Relaxed point defects in Si7C3N4O2 (Cmc21)

Each is one defect in a periodic cell, named by the atoms that it adds and removes. Nearby atoms may have rearranged, and its site needn't be the most stable one. Unless it was free, the lattice is the bulk crystal's, which may come from another functional.

One interstitial Cl atom (C24ClN32O16Si56, charge -1), loosely relaxed in r2SCAN:
129
Lattice="0 -10.5806 0 0 -5.2903 -9.791 13.41 -2.6452 0" pbc="T T T"
Si 11.932 -17.67 -9.755
Si 4.442 -15.041 -9.773
Si 4.458 -9.743 -9.782
Si 1.503 -15.064 -9.724
Si 8.932 -12.452 -9.72
Si 11.969 -12.463 -9.673
Si 1.518 -9.742 -9.726
N 4.648 -15.145 -8.056
N 4.653 -9.851 -8.063
N 8.767 -7.206 -8.076
N 1.369 -15.126 -7.991
C 7.538 -15.041 -7.989
N 8.699 -12.524 -8.019
N 12.142 -12.499 -7.953
C 5.86 -12.386 -7.999
N 1.395 -9.819 -7.991
C 7.547 -9.743 -8.014
N 12.084 -7.181 -8.011
C 0.011 -7.107 -7.965
C 5.87 -7.101 -7.998
C 0.023 -12.396 -7.946
O 10.463 -14.617 -7.689
O 2.965 -12.01 -7.717
O 10.462 -9.347 -7.726
O 2.966 -6.719 -7.709
Si 0.021 -14.172 -7.384
Si 5.936 -14.155 -7.411
Si 7.454 -11.506 -7.398
Si 0.043 -8.878 -7.359
Si 5.944 -8.867 -7.421
Si 7.478 -6.228 -7.421
Si 8.964 -14.069 -7.299
Si 1.509 -11.41 -7.277
Si 4.441 -11.418 -7.333
Si 8.975 -8.777 -7.345
Si 11.933 -8.773 -7.3
Si 1.501 -6.128 -7.284
Si 4.446 -6.133 -7.327
Si 11.941 -14.061 -7.249
C 5.872 -14.067 -5.55
N 8.754 -13.953 -5.6
N 4.641 -11.314 -5.615
C 5.876 -8.78 -5.554
N 8.77 -8.687 -5.625
N 12.084 -8.721 -5.568
C 7.548 -6.14 -5.556
N 4.651 -6.026 -5.609
N 12.1 -13.981 -5.538
C 7.531 -11.422 -5.548
N 1.38 -11.346 -5.544
C 0.033 -8.781 -5.497
N 1.368 -6.052 -5.548
C 0.017 -3.495 -5.511
O 2.972 -9.161 -5.286
O 10.469 -6.56 -5.25
O 2.971 -3.878 -5.277
O 10.464 -11.798 -5.232
Si 5.931 -12.297 -4.962
Si 7.475 -9.661 -4.967
Si 5.942 -7.012 -4.969
Si 7.479 -4.366 -4.967
Si 0.022 -12.295 -4.931
Si 4.446 -9.747 -4.886
Si 8.972 -7.126 -4.89
Si 0.029 -7.014 -4.93
Si 4.451 -4.456 -4.883
Si 8.978 -12.387 -4.841
Si 11.924 -12.404 -4.779
Si 1.52 -9.762 -4.826
Si 11.945 -7.146 -4.848
Si 1.511 -4.466 -4.835
O 10.439 -13.877 -3.355
N 8.616 -12.435 -3.164
N 4.632 -9.85 -3.164
N 8.719 -7.263 -3.191
N 4.65 -4.556 -3.165
C 5.821 -12.384 -3.101
N 12.217 -12.419 -3.081
N 1.452 -9.825 -3.087
C 7.507 -9.732 -3.1
N 12.163 -7.276 -3.146
C 0.06 -7.105 -3.052
C 5.867 -7.093 -3.104
N 1.403 -4.516 -3.096
C 7.543 -4.451 -3.11
C 0.012 -1.813 -3.069
O 2.947 -12.037 -2.802
O 10.463 -9.359 -2.787
O 2.975 -6.71 -2.82
Si 7.39 -11.482 -2.51
Si 0.109 -8.867 -2.473
Si 5.92 -8.857 -2.519
Si 7.484 -6.226 -2.525
Si 0.021 -3.594 -2.494
Si 5.943 -3.568 -2.526
Si 9.009 -3.448 -2.504
Si 11.852 -14.066 -2.449
Si 1.49 -11.42 -2.389
Si 4.413 -11.423 -2.431
Si 8.96 -8.803 -2.429
Si 11.957 -8.813 -2.383
Si 1.522 -6.101 -2.386
Si 4.453 -6.121 -2.438
Cl 10.518 -5.345 -2.141
N 8.786 -3.346 -0.753
N 4.634 -11.318 -0.71
C 5.86 -8.775 -0.652
N 8.746 -8.699 -0.711
C 7.558 -6.145 -0.656
N 4.65 -6.019 -0.719
C 5.888 -3.49 -0.66
N 12.059 -3.365 -0.678
N 1.346 -0.771 -0.653
C 7.512 -11.416 -0.648
C 0.052 -8.769 -0.6
N 12.11 -8.729 -0.65
N 1.39 -6.037 -0.648
C -0.001 -3.498 -0.611
O 10.461 -11.774 -0.362
O 2.961 -9.174 -0.363
O 2.979 -3.858 -0.37
Si 7.456 -9.665 -0.063
Si 5.934 -7.006 -0.071
O 10.455 -6.706 -0.061
Si 7.515 -4.357 -0.098
Si 13.382 -4.35 -0.06
Si 5.93 -1.724 -0.071
Si 0.054 -7.009 -0.03
Si 8.974 -1.794 -0.011

One interstitial Cl atom (C24ClN32O16Si56, charge +1), loosely relaxed in r2SCAN:
129
Lattice="0 -10.5806 0 0 -5.2903 -9.791 13.41 -2.6452 0" pbc="T T T"
Si 4.444 -15.019 -9.769
Si 8.961 -12.362 -9.784
Si 11.924 -12.356 -9.757
Si 4.44 -9.728 -9.77
Si 11.923 -17.668 -9.69
Si 1.513 -15.026 -9.712
Si 1.507 -9.734 -9.726
Si 8.964 -7.081 -9.748
N 4.637 -15.122 -8.05
N 8.753 -12.44 -8.065
N 1.368 -15.102 -7.982
C 7.531 -15.012 -7.993
C 5.863 -12.369 -7.989
N 12.084 -12.409 -8.017
N 1.362 -9.804 -7.989
N 4.633 -9.83 -8.049
C 7.522 -9.719 -7.989
N 8.772 -7.186 -8.029
N 12.076 -7.162 -7.956
C 5.874 -7.076 -7.986
C 0.011 -12.372 -7.945
C 0.023 -7.079 -7.939
O 10.445 -14.533 -7.759
O 2.958 -11.992 -7.713
O 10.457 -9.332 -7.68
O 2.968 -6.703 -7.715
Si 0.027 -14.161 -7.363
Si 5.923 -14.137 -7.407
Si 8.931 -14.003 -7.355
Si 11.939 -14.001 -7.418
Si 7.453 -11.48 -7.41
Si 0.028 -8.843 -7.382
Si 5.922 -8.844 -7.404
Si 7.475 -6.203 -7.401
Si 1.512 -11.387 -7.29
Si 4.44 -11.4 -7.322
Si 8.957 -8.768 -7.317
Si 11.929 -8.762 -7.265
Si 1.518 -6.109 -7.271
Si 4.447 -6.111 -7.324
N 8.696 -13.895 -5.643
N 12.103 -13.94 -5.563
N 1.36 -11.316 -5.552
N 4.62 -11.303 -5.599
N 8.72 -8.714 -5.601
N 4.635 -6.014 -5.602
C 5.86 -14.058 -5.543
C 7.501 -11.409 -5.543
C 0.004 -8.79 -5.497
C 5.849 -8.764 -5.539
N 12.116 -8.743 -5.534
N 1.395 -6.068 -5.53
C 7.54 -6.126 -5.534
C 0.062 -3.513 -5.491
O 2.948 -9.143 -5.252
O 10.434 -6.79 -5.264
O 2.975 -3.858 -5.258
Cl 10.988 -15.268 -5.189
O 10.435 -11.822 -5.245
Si 5.91 -12.293 -4.956
Si 7.428 -9.663 -4.953
Si 5.916 -6.999 -4.956
Si 7.457 -4.346 -4.962
Si 8.921 -12.362 -4.869
Si 0.13 -12.33 -4.894
Si 4.431 -9.733 -4.87
Si 8.9 -7.177 -4.857
Si 0.053 -7.011 -4.915
Si 4.451 -4.449 -4.872
Si 11.907 -12.291 -4.769
Si 1.505 -9.742 -4.809
Si 11.972 -7.179 -4.812
Si 1.541 -4.484 -4.821
N 8.756 -12.473 -3.15
N 4.635 -9.833 -3.152
N 4.643 -4.548 -3.154
C 5.864 -12.373 -3.091
N 12.066 -12.446 -3.066
N 1.352 -9.816 -3.082
C 7.526 -9.729 -3.087
N 8.749 -7.201 -3.144
N 12.086 -7.173 -3.086
C 5.866 -7.08 -3.093
N 1.368 -4.529 -3.09
C 7.541 -4.431 -3.095
C 0.017 -7.093 -3.039
C 0.013 -1.787 -3.039
O 2.961 -11.989 -2.814
O 10.456 -9.335 -2.802
O 2.962 -6.706 -2.807
O 10.449 -4.012 -2.674
Si 7.462 -11.492 -2.502
Si 0.022 -8.857 -2.451
Si 5.925 -8.847 -2.506
Si 7.464 -6.201 -2.508
Si 0.025 -3.575 -2.475
Si 5.926 -3.558 -2.508
Si 1.516 -11.393 -2.358
Si 4.444 -11.402 -2.422
Si 8.961 -8.769 -2.414
Si 11.921 -8.76 -2.371
Si 1.511 -6.109 -2.368
Si 4.443 -6.114 -2.422
Si 8.945 -3.449 -2.39
Si 11.928 -14.028 -2.325
N 4.639 -11.297 -0.704
N 8.768 -8.653 -0.698
C 7.528 -6.11 -0.651
N 4.634 -6.008 -0.703
N 8.745 -3.353 -0.68
C 7.536 -11.406 -0.639
C 0.01 -8.76 -0.585
C 5.868 -8.759 -0.645
N 12.077 -8.672 -0.638
N 1.363 -6.032 -0.637
C 0.017 -3.46 -0.608
C 5.863 -3.47 -0.646
N 12.098 -3.377 -0.607
N 1.374 -0.741 -0.633
O 2.962 -9.138 -0.362
O 10.453 -6.503 -0.379
O 2.959 -3.849 -0.365
O 10.459 -11.806 -0.337
Si 7.468 -9.637 -0.065
Si 5.926 -6.993 -0.063
Si 7.458 -4.346 -0.056
Si 5.929 -1.703 -0.059
Si 0.02 -6.983 -0.037
Si 0.032 -1.69 -0.016

One interstitial Cl atom (C24ClN32O16Si56, atomic moments summing to 0.8 μB), loosely relaxed in r2SCAN:
129
Lattice="0 -10.5806 0 0 -5.2903 -9.791 13.41 -2.6452 0" pbc="T T T"
Si 4.445 -15.022 -9.767
Si 8.967 -12.37 -9.782
Si 4.435 -9.733 -9.77
Si 11.931 -17.656 -9.687
Si 1.51 -15.015 -9.719
Si 11.927 -12.356 -9.744
Si 1.499 -9.723 -9.724
Si 8.964 -7.086 -9.74
N 4.648 -15.128 -8.05
N 8.754 -12.458 -8.065
N 4.634 -9.839 -8.052
N 1.375 -15.084 -7.988
C 7.544 -15.018 -7.989
C 5.863 -12.377 -7.99
N 12.084 -12.406 -8.011
N 1.366 -9.795 -7.988
C 7.52 -9.736 -7.995
N 8.76 -7.202 -8.028
N 12.085 -7.15 -7.961
C 5.871 -7.085 -7.984
C 0.011 -12.353 -7.948
C 0.034 -7.066 -7.942
O 10.465 -14.553 -7.711
O 2.957 -11.989 -7.719
O 10.467 -9.326 -7.651
O 2.969 -6.696 -7.728
Si 0.028 -14.136 -7.369
Si 5.935 -14.144 -7.406
Si 7.455 -11.495 -7.408
Si 5.921 -8.855 -7.404
Si 0.03 -8.832 -7.375
Si 7.475 -6.211 -7.402
Si 8.958 -14.017 -7.337
Si 11.945 -13.986 -7.322
Si 1.509 -11.382 -7.279
Si 4.437 -11.408 -7.323
Si 8.956 -8.785 -7.309
Si 1.523 -6.088 -7.271
Si 4.445 -6.116 -7.324
Si 11.945 -8.746 -7.246
N 8.703 -13.889 -5.635
N 12.186 -13.843 -5.584
N 4.623 -11.313 -5.599
N 8.631 -8.756 -5.617
N 4.631 -6.016 -5.603
C 5.866 -14.07 -5.542
C 7.493 -11.43 -5.541
N 1.391 -11.32 -5.54
C 5.823 -8.772 -5.541
C 0.039 -8.742 -5.495
N 12.201 -8.713 -5.538
O 10.405 -7.155 -5.468
C 7.533 -6.135 -5.538
N 1.446 -6.027 -5.531
C 0.055 -3.468 -5.504
O 2.952 -9.136 -5.255
O 10.444 -11.796 -5.235
O 2.987 -3.824 -5.245
Si 5.91 -12.308 -4.957
Si 5.91 -7.006 -4.958
Si 7.475 -4.351 -4.96
Si 8.943 -12.356 -4.867
Si 0.053 -12.27 -4.92
Si 4.418 -9.742 -4.87
Si 7.382 -9.693 -4.95
Si 8.886 -7.218 -4.887
Si 0.103 -6.981 -4.917
Cl 10.721 -5.004 -4.941
Si 4.449 -4.449 -4.873
Si 11.938 -12.296 -4.805
Si 1.503 -9.738 -4.821
Si 11.944 -7.107 -4.849
Si 1.533 -4.436 -4.828
N 4.634 -9.84 -3.151
N 8.763 -7.209 -3.168
N 4.65 -4.551 -3.155
N 8.751 -12.467 -3.148
C 5.86 -12.379 -3.089
N 12.079 -12.415 -3.079
N 1.364 -9.803 -3.087
C 7.517 -9.736 -3.086
N 12.064 -7.156 -3.107
C 5.869 -7.085 -3.093
N 1.357 -4.501 -3.094
C 7.551 -4.431 -3.092
C 0.036 -7.071 -3.042
C 0.001 -1.766 -3.047
O 2.957 -11.99 -2.812
O 10.462 -9.341 -2.809
O 2.961 -6.687 -2.805
O 10.455 -3.96 -2.598
Si 7.458 -11.496 -2.498
Si 5.924 -8.852 -2.505
Si 0.03 -8.837 -2.463
Si 7.478 -6.206 -2.519
Si 0 -3.553 -2.488
Si 5.931 -3.564 -2.507
Si 1.506 -11.386 -2.371
Si 4.437 -11.409 -2.42
Si 8.969 -8.777 -2.428
Si 11.929 -8.742 -2.395
Si 1.507 -6.082 -2.371
Si 4.445 -6.114 -2.423
Si 8.945 -3.436 -2.379
Si 11.944 -13.989 -2.328
N 4.641 -11.301 -0.703
N 8.768 -8.657 -0.71
N 12.078 -8.658 -0.656
C 7.533 -6.12 -0.657
N 4.639 -6.011 -0.705
N 8.726 -3.351 -0.672
C 7.536 -11.408 -0.635
C 5.87 -8.764 -0.644
C 0.014 -8.742 -0.591
N 1.364 -6.016 -0.639
C 5.859 -3.475 -0.646
C 0.011 -3.448 -0.612
N 12.113 -3.355 -0.605
N 1.382 -0.731 -0.641
O 2.97 -9.134 -0.362
O 10.451 -6.502 -0.373
O 2.96 -3.846 -0.365
O 10.455 -11.808 -0.331
Si 7.475 -9.64 -0.063
Si 5.929 -6.997 -0.065
Si 7.453 -4.355 -0.056
Si 5.93 -1.707 -0.057
Si 0.015 -6.966 -0.034
Si 0.036 -1.677 -0.016
